Computed properties of ZrTa2TiB4 (Pmm2)

This crystal was modelled from ZrTa2NbB4 (Pmm2; itself a constructed crystal) by replacing Nb by Ti.

How was it computed?
Our DFT code relaxed the cell in r2SCAN, with our DFT code's soft PAW datasets, plane waves to 500 eV, Gaussian smearing of 0.1 eV. A copy was also relaxed with PBEsol (our DFT code).

Computing times, on virtual CPUs of a shared AMD EPYC server
Method | k-points | One run
r2SCAN (our DFT code) | 11×11×4 | 54 s on 1 CPU
PBEsol (our DFT code) | 11×11×4 | 49 s on 1 CPU
TPSS (VASP) | 11×11×4 | not given
HSE06 (our DFT code) | 9×9×3 | 92 s on 2 CPUs
HISS+SOC (our DFT code) | 9×9×3 | 4.3 min on 8 CPUs
One run is the wall time to compute the 8-atom cell from scratch, at fixed geometry with those k-points, plus any analysis of its bands, orbitals and charges, which differs between methods.

The resistivity is only the part that phonons cause in a perfect, ordered crystal, by the Boltzmann equation with harmonic phonons and no thermal expansion. In tests, half of 74 compounds measured 1.1 to 2 times r2SCAN's value, or 1.2 to 2.1 times PBEsol's, in part from their defects. A quarter measured more, carbides often several times as much, and a few about a third less than was computed. Spin-orbit coupling is left out, and can matter with Ta: in tests with Ta, W, Re, Ir and Pt, leaving it out put the resistivity 4 to 36% low. The mean over directions is the inverse of the mean conductivity, and is near a polycrystal's value.

Where are the atoms?
The crystal is orthorhombic (Pmm2). Its primitive cell in extended XYZ format, in Å:
8
Lattice="3.1269 0 0 0 3.3375 0 0 0 8.9098" pbc="T T T"
B 0 0 6.203
B 0 1.669 1.917
B 1.563 0 5.193
B 1.563 1.669 0.96
Zr 0 0 0.001
Ti 0 1.669 4.466
Ta 1.563 0 2.667
Ta 1.563 1.669 6.935

What does the calculation predict?
Method | Formation energy (eV/atom) | Volume per atom (Å³) | Resistivity from phonons at 300 K (mean over directions), in μΩ cm | Bulk modulus (GPa)
r2SCAN | −0.839 | 11.62 | 15.1 | n/a
PBEsol | −0.835 | 11.43 | 14.7 | 246

It has no band gap in r2SCAN, and the states at the Fermi level are mainly Ta d, Ti d and Zr d. It has none in HSE06 or HISS+SOC either.

What is known of its stability?
At 0 K, r2SCAN finds no imaginary vibration in a supercell of 256 atoms.